Relaxed surfaces of Tl3Pd5 (Pbcm)

Miller indices refer to the conventional cell with roughly a = 13.5 Å, b = 7.8 Å, c = 5.7 Å. A slab's termination, or an adsorbate's site, needn't be the most stable one. Unless it was free, the lattice is the bulk crystal's, which may come from another functional.

A (100) slab (20 Pd and 12 Tl atoms), relaxed in r2SCAN:
32
Lattice="5.6618 0 0 0 7.7388 0 0 0 25.7263" pbc="T T F"
Tl 1.415 0.518 6.962
Tl 4.246 3.351 6.962
Pd 4.246 0.598 7.324
Pd 1.415 3.272 7.324
Pd 0 5.804 7.518
Pd 2.831 5.804 7.518
Pd 0 1.935 9.49
Pd 2.831 1.935 9.49
Pd 4.246 4.451 9.542
Pd 1.415 7.157 9.542
Tl 1.415 4.364 9.823
Tl 4.246 7.244 9.823
Pd 0 5.804 11.781
Pd 2.831 5.804 11.781
Tl 1.415 0.79 11.87
Tl 4.246 3.079 11.87
Pd 0 1.935 13.945
Pd 2.831 1.935 13.945
Tl 1.415 4.66 13.856
Tl 4.246 6.949 13.856
Tl 1.415 0.495 15.904
Tl 4.246 3.375 15.904
Pd 4.246 0.582 16.185
Pd 1.415 3.288 16.185
Pd 0 5.804 16.236
Pd 2.831 5.804 16.236
Pd 0 1.935 18.208
Pd 2.831 1.935 18.208
Pd 4.246 4.467 18.403
Pd 1.415 7.141 18.403
Tl 1.415 4.388 18.764
Tl 4.246 7.221 18.764

A (100) slab (20 Pd and 12 Tl atoms), relaxed in r2SCAN:
32
Lattice="5.6618 0 0 0 7.7388 0 0 0 25.9632" pbc="T T F"
Tl 1.415 4.546 7.144
Tl 4.246 7.062 7.144
Pd 0 1.935 7.333
Pd 2.831 1.935 7.333
Tl 1.415 0.413 9.139
Tl 4.246 3.456 9.139
Pd 0 5.804 9.517
Pd 2.831 5.804 9.517
Pd 4.246 0.776 9.555
Pd 1.415 3.094 9.555
Pd 4.246 4.434 11.676
Pd 1.415 7.174 11.676
Tl 1.415 4.475 11.85
Tl 4.246 7.134 11.85
Pd 0 1.935 11.912
Pd 2.831 1.935 11.912
Tl 1.415 0.605 14.113
Tl 4.246 3.264 14.113
Pd 0 5.804 14.052
Pd 2.831 5.804 14.052
Pd 4.246 0.564 14.287
Pd 1.415 3.305 14.287
Pd 0 1.935 16.446
Pd 2.831 1.935 16.446
Pd 4.246 4.645 16.408
Pd 1.415 6.963 16.408
Tl 1.415 4.283 16.824
Tl 4.246 7.326 16.824
Pd 0 5.804 18.631
Pd 2.831 5.804 18.631
Tl 1.415 0.677 18.819
Tl 4.246 3.193 18.819

A (010) slab (40 Pd and 24 Tl atoms), relaxed in r2SCAN with the first 27 atoms held:
64
Lattice="5.6618 0 0 0 13.5821 0 0 0 30.043" pbc="T T F"
Tl 1.415 10.588 12.152
Pd 4.246 5.52 12.262
Tl 1.415 5.663 12.318
Tl 1.415 1.009 12.449
Pd 4.246 10.243 12.4
Pd 0 3.339 13.628
Pd 2.831 3.339 13.628
Pd 0 7.923 13.628
Pd 2.831 7.923 13.628
Pd 0 12.525 13.628
Pd 2.831 12.525 13.628
Tl 4.246 1.009 14.807
Tl 4.246 5.663 14.939
Pd 1.415 10.243 14.856
Pd 1.415 5.52 14.994
Tl 4.246 10.588 15.104
Tl 1.415 2.994 16.022
Pd 4.246 8.063 16.132
Tl 1.415 7.919 16.187
Pd 4.246 3.339 16.27
Tl 1.415 12.573 16.319
Pd 0 1.057 17.498
Pd 2.831 1.057 17.498
Pd 0 5.659 17.498
Pd 2.831 5.659 17.498
Pd 0 10.243 17.498
Pd 2.831 10.243 17.498
Tl 4.246 5.679 7.108
Pd 1.415 5.743 7.44
Tl 1.415 3.118 8.202
Tl 1.415 8.386 8.151
Pd 4.246 8.057 8.41
Pd 4.246 3.431 8.652
Tl 1.415 12.433 8.972
Pd 0.014 1.124 9.773
Pd 2.817 1.124 9.773
Pd 2.838 5.689 9.781
Pd 5.655 5.689 9.781
Pd 2.868 10.198 9.791
Pd 5.625 10.198 9.791
Pd 1.415 3.352 10.969
Pd 1.415 8.011 10.984
Tl 4.246 12.62 10.951
Tl 4.246 7.918 11.075
Tl 4.246 2.955 11.294
Tl 4.246 12.547 18.598
Pd 1.415 3.511 18.748
Tl 4.246 3.575 18.922
Tl 4.246 7.634 18.887
Pd 1.415 7.662 18.92
Tl 1.415 10.337 19.826
Tl 1.415 0.956 20.044
Pd 4.246 10.153 19.975
Pd 4.246 5.691 20.897
Tl 1.415 5.691 21.044
Pd 0.016 3.257 21.208
Pd 2.815 3.257 21.208
Pd 2.84 12.38 21.167
Pd 5.653 12.38 21.167
Pd 0.003 8.118 21.342
Pd 2.828 8.118 21.342
Tl 4.246 1.036 21.981
Pd 1.415 10.281 22.492
Tl 4.246 10.206 22.799

A (011) slab (60 Pd and 36 Tl atoms), relaxed in r2SCAN:
96
Lattice="9.5888 0 0 0 13.5821 0 0 0 26.7162" pbc="T T F"
Tl 6.571 5.637 6.59
Tl 0.197 5.669 7.156
Tl 0.475 10.544 7.309
Tl 0.286 0.972 7.446
Pd 5.124 3.464 7.517
Pd 5.101 7.81 7.474
Pd 8.021 3.363 7.711
Pd 3.075 5.627 7.659
Pd 8.023 7.89 7.72
Pd 3.292 10.006 7.839
Tl 6.086 10.33 7.815
Pd 8.15 12.492 7.849
Pd 3.355 1.349 7.952
Pd 1.332 7.991 8.043
Tl 6.253 1.015 8.076
Pd 1.349 3.383 8.107
Pd 5.32 5.632 9.189
Tl 3.392 12.566 9.321
Pd 8.073 5.588 9.47
Pd 8.267 10.259 9.521
Tl 3.513 7.674 9.682
Tl 3.553 3.463 9.763
Pd 1.504 5.622 9.938
Pd 1.574 10.23 9.936
Pd 6.309 12.432 9.879
Pd 1.626 1.113 10.031
Pd 6.41 3.207 10.021
Pd 6.416 8.077 9.979
Tl 9.178 3.192 10.266
Tl 9.268 7.861 10.298
Pd 4.443 10.203 10.36
Tl 9.457 12.571 10.447
Tl 6.371 5.64 11.729
Tl 6.505 0.947 11.758
Pd 1.763 3.309 11.895
Pd 1.854 8.07 11.854
Tl 6.688 10.474 11.885
Pd 9.431 1.103 12.199
Pd 9.434 5.629 12.194
Pd 9.467 10.198 12.181
Pd 4.735 12.482 12.219
Pd 4.7 3.327 12.267
Pd 4.707 7.951 12.257
Tl 2.663 10.598 12.484
Pd 7.609 3.371 12.639
Tl 2.774 5.682 12.588
Pd 7.55 7.938 12.577
Tl 2.963 0.969 12.663
Pd 4.941 5.644 14.139
Tl 0.129 7.9 14.128
Pd 4.883 10.211 14.077
Tl 9.529 12.613 14.053
Tl 0.24 2.984 14.233
Pd 7.791 10.255 14.449
Pd 7.757 1.1 14.497
Pd 3.024 3.384 14.536
Pd 7.784 5.631 14.459
Pd 3.057 7.953 14.522
Pd 3.061 12.48 14.517
Tl 5.804 3.108 14.831
Pd 1.14 10.273 14.821
Pd 1.049 5.512 14.863
Tl 6.12 7.942 14.987
Tl 5.987 12.635 14.958
Tl 3.035 1.011 16.269
Pd 8.049 3.379 16.357
Tl 3.223 5.721 16.418
Tl 3.313 10.39 16.45
Pd 6.075 5.505 16.737
Pd 6.082 10.375 16.695
Pd 1.276 12.469 16.685
Pd 6.182 1.15 16.837
Pd 1.329 3.352 16.78
Pd 1.399 7.96 16.779
Tl 8.978 5.908 17.034
Tl 8.939 10.119 16.953
Pd 4.224 3.324 17.195
Pd 4.419 7.994 17.246
Tl 9.1 1.016 17.395
Pd 7.172 7.95 17.527
Pd 1.554 10.199 18.61
Tl 6.238 12.567 18.64
Pd 1.571 5.591 18.673
Pd 9.137 12.233 18.764
Pd 4.341 1.09 18.868
Tl 6.405 3.252 18.902
Pd 9.2 3.576 18.878
Pd 4.469 5.692 18.996
Pd 4.47 10.22 19.005
Pd 9.417 7.955 19.057
Pd 7.391 5.772 19.242
Pd 7.368 10.119 19.2
Tl 2.617 12.61 19.27
Tl 2.427 3.038 19.407
Tl 2.706 7.913 19.56
Tl 5.921 7.945 20.126

A (120) slab (60 Pd and 36 Tl atoms), relaxed in r2SCAN with the first 40 atoms held:
96
Lattice="5.6618 0 0 0 28.2451 0 0 0 26.3226" pbc="T T F"
Tl 1.415 17.128 10.921
Pd 0 8.15 10.991
Pd 2.831 8.15 10.991
Pd 4.246 17.527 11.066
Pd 1.415 10.718 11.536
Pd 0 20.095 11.611
Pd 2.831 20.095 11.611
Tl 4.246 11.117 11.68
Tl 1.415 1.178 11.751
Pd 0 3.741 12.246
Pd 2.831 3.741 12.246
Tl 1.415 13.359 12.304
Tl 4.246 22.628 12.252
Pd 1.415 22.781 12.266
Tl 1.415 25.491 12.562
Tl 4.246 6.336 12.87
Pd 0 15.669 12.872
Pd 2.831 15.669 12.872
Pd 4.246 25.228 12.895
Pd 1.415 6.213 12.963
Pd 4.246 8.97 13.36
Pd 1.415 18.2 13.427
Tl 1.415 8.847 13.452
Pd 0 27.759 13.451
Pd 2.831 27.759 13.451
Tl 4.246 17.937 13.76
Tl 4.246 1.824 14.019
Pd 0 11.441 14.076
Pd 2.831 11.441 14.076
Pd 4.246 20.647 14.057
Tl 1.415 20.8 14.071
Tl 1.415 4.066 14.643
Tl 4.246 14.005 14.572
Pd 0 23.333 14.712
Pd 2.831 23.333 14.712
Pd 4.246 4.465 14.787
Pd 0 7.033 15.332
Pd 2.831 7.033 15.332
Pd 1.415 25.901 15.257
Tl 4.246 26.3 15.401
Tl 1.415 2.476 7.036
Pd 4.246 2.484 7.472
Pd 0.004 4.86 8.01
Pd 2.827 4.86 8.01
Tl 4.246 7.351 8.051
Pd 1.415 7.424 8.379
Tl 1.415 14.458 8.36
Pd 2.851 16.815 8.656
Pd 5.642 16.815 8.656
Tl 1.415 10.088 8.845
Tl 4.246 19.298 8.903
Tl 1.415 26.418 9.026
Pd 0.023 0.604 9.191
Pd 2.808 0.604 9.191
Pd 4.246 9.857 9.242
Pd 1.415 19.325 9.282
Tl 1.415 22.061 9.522
Pd 0.015 12.47 9.739
Pd 2.816 12.47 9.739
Pd 4.246 21.886 9.689
Pd 1.415 3.029 9.751
Tl 4.246 2.844 10.093
Pd 4.246 5.657 10.294
Tl 4.246 14.814 10.335
Tl 1.415 5.652 10.371
Pd 2.856 24.41 10.385
Pd 5.637 24.41 10.385
Tl 4.246 27.097 10.819
Tl 1.415 16.331 15.504
Pd 0.025 19.018 15.938
Pd 2.806 19.018 15.938
Tl 1.415 0.368 15.988
Pd 1.415 9.525 16.029
Tl 4.246 9.531 15.951
Tl 1.415 12.338 16.23
Pd 2.846 2.713 16.584
Pd 5.647 2.713 16.584
Pd 4.246 12.154 16.572
Pd 1.415 21.542 16.634
Tl 4.246 21.367 16.801
Pd 4.246 24.103 17.041
Pd 1.415 5.326 17.081
Pd 2.854 14.578 17.131
Pd 5.639 14.578 17.131
Tl 4.246 17.01 17.297
Tl 1.415 24.13 17.42
Tl 4.246 5.095 17.477
Pd 0.02 26.613 17.667
Pd 2.811 26.613 17.667
Pd 4.246 7.759 17.943
Tl 4.246 0.725 17.963
Tl 1.415 7.832 18.272
Pd 2.835 10.323 18.313
Pd 5.658 10.323 18.313
Pd 1.415 12.699 18.85
Tl 4.246 12.707 19.287
